Relaxed structures: Fm-3m Al(110) on Ibam Ba2ZnAs2(010)

12 cells of Al(110) on 3 of Ba2ZnAs2(010), with [1-1-1] along [100]; the film is strained by +0.7% and −0.1% in the plane and +0.0% along its normal. The learned potential PET-MAD placed the film on the substrate, for up to three pairs of terminations. DFT then relaxed up to 6 Å on each side of the interface, with the rest of the substrate held and the rest of the film rigid, and the same atoms of each slab alone.

The interface (Al108As48Ba48Zn24), relaxed in r2SCAN+rVV10:
228
Lattice="0 6.8807 0 -19.6289 0 0 0 0 51.2" pbc="T T F"
Ba -16.357 1.462 6.798
Ba -9.814 1.462 6.798
Ba -3.271 1.462 6.798
Ba -13.088 5.43 6.796
Ba -6.545 5.43 6.796
Ba -0.002 5.43 6.796
As -13.086 2.061 7.247
As -6.543 2.061 7.247
As 0 2.061 7.247
As -16.361 4.833 7.247
As -9.819 4.833 7.247
As -3.276 4.833 7.247
Zn -17.99 3.448 8.693
Zn -14.721 3.45 8.694
Zn -11.447 3.448 8.693
Zn -8.178 3.45 8.694
Zn -4.904 3.448 8.693
Zn -1.635 3.45 8.694
As -16.357 2.05 10.078
As -9.814 2.05 10.078
As -3.271 2.05 10.078
As -13.086 4.838 10.08
As -6.543 4.838 10.08
As 0 4.838 10.08
Ba -13.086 1.338 10.536
Ba -6.543 1.338 10.536
Ba 0 1.338 10.536
Ba -16.358 5.554 10.537
Ba -9.816 5.554 10.537
Ba -3.273 5.554 10.537
Ba -16.357 2.097 13.482
Ba -9.814 2.097 13.482
Ba -3.272 2.097 13.482
Ba -13.086 4.784 13.482
Ba -6.543 4.784 13.482
Ba 0 4.784 13.482
As -13.086 1.385 13.905
As -6.543 1.385 13.905
As 0 1.385 13.905
As -16.357 5.495 13.905
As -9.814 5.495 13.905
As -3.272 5.495 13.905
Zn -17.993 0 15.351
Zn -14.722 0 15.351
Zn -11.45 0 15.351
Zn -8.179 0 15.351
Zn -4.907 0 15.351
Zn -1.636 0 15.351
As -16.357 1.385 16.796
As -9.814 1.385 16.796
As -3.272 1.385 16.796
As -13.086 5.495 16.796
As -6.543 5.495 16.796
As 0 5.495 16.796
Ba -13.086 2.097 17.219
Ba -6.543 2.097 17.219
Ba 0 2.097 17.219
Ba -16.357 4.784 17.219
Ba -9.814 4.784 17.219
Ba -3.272 4.784 17.219
Ba -16.357 1.343 20.2
Ba -9.814 1.343 20.2
Ba -3.272 1.343 20.2
Ba -13.086 5.537 20.2
Ba -6.543 5.537 20.2
Ba 0 5.537 20.2
As -13.086 2.055 20.623
As -6.543 2.055 20.623
As 0 2.055 20.623
As -16.357 4.826 20.623
As -9.814 4.826 20.623
As -3.272 4.826 20.623
Zn -17.993 3.44 22.069
Zn -14.722 3.44 22.069
Zn -11.45 3.44 22.069
Zn -8.179 3.44 22.069
Zn -4.907 3.44 22.069
Zn -1.636 3.44 22.069
As -16.357 2.055 23.514
As -9.814 2.055 23.514
As -3.272 2.055 23.514
As -13.086 4.826 23.514
As -6.543 4.826 23.514
As 0 4.826 23.514
Ba -13.086 1.343 23.938
Ba -6.543 1.343 23.938
Ba 0 1.343 23.938
Ba -16.357 5.537 23.938
Ba -9.814 5.537 23.938
Ba -3.272 5.537 23.938
Ba -16.353 2.119 26.792
Ba -9.782 2.145 26.92
Ba -3.284 2.088 26.941
Ba -0.05 4.697 26.892
Ba -13.058 4.823 26.921
Ba -6.535 4.796 26.931
As -16.31 5.552 27.242
As -0.087 1.313 27.296
As -6.503 1.406 27.339
As -9.81 5.55 27.328
As -13.031 1.47 27.352
As -3.313 5.482 27.386
Zn -18.085 0.02 28.637
Zn -8.149 0.044 28.739
Zn -14.649 0.101 28.749
Zn -11.435 0.049 28.788
Zn -4.897 0.002 28.832
Zn -1.647 6.856 28.822
As -16.448 1.491 29.882
As 0.001 5.29 30.04
As -9.743 1.441 30.224
As -3.282 1.34 30.324
As -6.579 5.538 30.255
As -13.05 5.641 30.293
Ba -16.392 4.773 30.413
Ba -6.568 2.05 30.689
Ba -12.918 2.259 30.714
Ba -3.332 4.687 30.723
Ba -9.738 4.945 30.678
Ba -0.032 1.491 31.414
Al -16.109 1.199 32.219
Al -19.616 4.87 32.504
Al -9.254 1.304 32.858
Al -7.074 5.873 32.875
Al -3.787 1.376 32.957
Al -12.498 5.775 32.979
Al -15.579 3.564 33.447
Al -10.796 3.567 33.428
Al -5.525 3.613 33.403
Al -17.203 5.967 33.433
Al -2.217 6.066 33.478
Al -13.919 1.169 33.571
Al -8.156 3.602 34.348
Al -6.57 1.291 34.423
Al -9.758 5.91 34.436
Al -18.163 3.581 34.502
Al -4.816 6.011 34.51
Al -11.437 1.211 34.57
Al -3.152 3.698 34.623
Al -1.617 1.489 34.734
Al -13.142 3.566 34.694
Al -14.726 5.845 34.739
Al -16.454 1.353 34.828
Al -19.564 6.146 34.809
Al -8.951 1.346 35.91
Al -7.344 5.913 35.9
Al -4.122 1.38 35.959
Al -10.596 3.606 36.03
Al -5.693 3.653 36.014
Al -0.804 3.745 36.028
Al -12.202 5.884 35.977
Al -13.889 1.3 36.134
Al -18.833 1.452 36.075
Al -15.57 3.615 36.094
Al -17.158 5.915 36.085
Al -2.451 5.995 36.092
Al -6.541 1.353 37.332
Al -8.146 3.639 37.315
Al -9.762 5.938 37.324
Al -11.401 1.33 37.376
Al -1.641 1.397 37.441
Al -13.049 3.635 37.413
Al -17.981 3.67 37.415
Al -3.269 3.661 37.391
Al -4.91 5.953 37.351
Al -16.349 1.339 37.472
Al -14.688 5.916 37.452
Al -19.609 5.979 37.474
Al -18.783 1.361 38.794
Al -13.875 1.361 38.794
Al -8.968 1.361 38.794
Al -4.061 1.361 38.794
Al -15.511 3.654 38.794
Al -10.604 3.654 38.794
Al -5.697 3.654 38.794
Al -0.79 3.654 38.794
Al -17.147 5.948 38.794
Al -12.24 5.948 38.794
Al -7.333 5.948 38.794
Al -2.425 5.948 38.794
Al -16.33 1.358 40.23
Al -11.422 1.358 40.23
Al -6.515 1.358 40.23
Al -1.608 1.358 40.23
Al -17.965 3.652 40.23
Al -13.058 3.652 40.23
Al -8.151 3.652 40.23
Al -3.244 3.652 40.23
Al -19.601 5.945 40.23
Al -14.694 5.945 40.23
Al -9.787 5.945 40.23
Al -4.88 5.945 40.23
Al -18.782 1.356 41.599
Al -13.875 1.356 41.599
Al -8.967 1.356 41.599
Al -4.06 1.356 41.599
Al -15.51 3.65 41.599
Al -10.603 3.65 41.599
Al -5.696 3.65 41.599
Al -0.789 3.65 41.599
Al -17.146 5.944 41.599
Al -12.239 5.944 41.599
Al -7.332 5.944 41.599
Al -2.424 5.944 41.599
Al -16.328 1.354 43.065
Al -11.421 1.354 43.065
Al -6.514 1.354 43.065
Al -1.606 1.354 43.065
Al -17.964 3.647 43.065
Al -13.056 3.647 43.065
Al -8.149 3.647 43.065
Al -3.242 3.647 43.065
Al -19.599 5.941 43.065
Al -14.692 5.941 43.065
Al -9.785 5.941 43.065
Al -4.878 5.941 43.065
Al -18.779 1.351 44.375
Al -13.872 1.351 44.375
Al -8.965 1.351 44.375
Al -4.058 1.351 44.375
Al -15.508 3.645 44.375
Al -10.601 3.645 44.375
Al -5.694 3.645 44.375
Al -0.786 3.645 44.375
Al -17.144 5.939 44.375
Al -12.236 5.939 44.375
Al -7.329 5.939 44.375
Al -2.422 5.939 44.375

The strained slab of Fm-3m Al(110) alone (Al108), relaxed in r2SCAN+rVV10:
108
Lattice="0 6.8807 0 -19.6289 0 0 0 0 25.6" pbc="T T F"
Al -18.799 1.369 7.282
Al -13.891 1.369 7.282
Al -8.984 1.369 7.282
Al -4.077 1.369 7.282
Al -15.527 3.663 7.282
Al -10.62 3.663 7.282
Al -5.713 3.663 7.282
Al -0.805 3.663 7.282
Al -17.163 5.957 7.282
Al -12.255 5.957 7.282
Al -7.348 5.957 7.282
Al -2.441 5.957 7.282
Al -16.345 1.369 8.631
Al -11.437 1.369 8.631
Al -6.53 1.369 8.631
Al -1.623 1.369 8.631
Al -17.98 3.663 8.631
Al -13.073 3.663 8.631
Al -8.166 3.663 8.631
Al -3.259 3.663 8.631
Al -19.616 5.956 8.631
Al -14.709 5.956 8.631
Al -9.802 5.956 8.631
Al -4.894 5.956 8.631
Al -18.798 1.369 10.022
Al -13.891 1.369 10.022
Al -8.984 1.369 10.022
Al -4.076 1.369 10.022
Al -15.527 3.663 10.022
Al -10.619 3.663 10.022
Al -5.712 3.663 10.022
Al -0.805 3.663 10.022
Al -17.162 5.956 10.022
Al -12.255 5.956 10.022
Al -7.348 5.956 10.022
Al -2.441 5.956 10.022
Al -16.344 1.369 11.385
Al -11.437 1.369 11.385
Al -6.53 1.369 11.385
Al -1.623 1.369 11.385
Al -17.98 3.662 11.385
Al -13.073 3.662 11.385
Al -8.165 3.662 11.385
Al -3.258 3.662 11.385
Al -19.616 5.956 11.385
Al -14.708 5.956 11.385
Al -9.801 5.956 11.385
Al -4.894 5.956 11.385
Al -18.798 1.369 12.795
Al -13.891 1.369 12.795
Al -8.984 1.369 12.795
Al -4.076 1.369 12.795
Al -15.527 3.662 12.795
Al -10.619 3.662 12.795
Al -5.712 3.662 12.795
Al -0.805 3.662 12.795
Al -17.162 5.956 12.795
Al -12.255 5.956 12.795
Al -7.348 5.956 12.795
Al -2.441 5.956 12.795
Al -16.345 1.366 14.231
Al -11.438 1.366 14.231
Al -6.531 1.366 14.231
Al -1.623 1.366 14.231
Al -17.981 3.659 14.231
Al -13.074 3.659 14.231
Al -8.166 3.659 14.231
Al -3.259 3.659 14.231
Al -19.616 5.953 14.231
Al -14.709 5.953 14.231
Al -9.802 5.953 14.231
Al -4.895 5.953 14.231
Al -18.797 1.364 15.6
Al -13.89 1.364 15.6
Al -8.983 1.364 15.6
Al -4.075 1.364 15.6
Al -15.526 3.658 15.6
Al -10.618 3.658 15.6
Al -5.711 3.658 15.6
Al -0.804 3.658 15.6
Al -17.161 5.951 15.6
Al -12.254 5.951 15.6
Al -7.347 5.951 15.6
Al -2.44 5.951 15.6
Al -16.343 1.362 17.066
Al -11.436 1.362 17.066
Al -6.529 1.362 17.066
Al -1.622 1.362 17.066
Al -17.979 3.655 17.066
Al -13.072 3.655 17.066
Al -8.165 3.655 17.066
Al -3.257 3.655 17.066
Al -19.615 5.949 17.066
Al -14.708 5.949 17.066
Al -9.8 5.949 17.066
Al -4.893 5.949 17.066
Al -18.795 1.359 18.375
Al -13.888 1.359 18.375
Al -8.98 1.359 18.375
Al -4.073 1.359 18.375
Al -15.523 3.653 18.375
Al -10.616 3.653 18.375
Al -5.709 3.653 18.375
Al -0.802 3.653 18.375
Al -17.159 5.947 18.375
Al -12.252 5.947 18.375
Al -7.345 5.947 18.375
Al -2.437 5.947 18.375
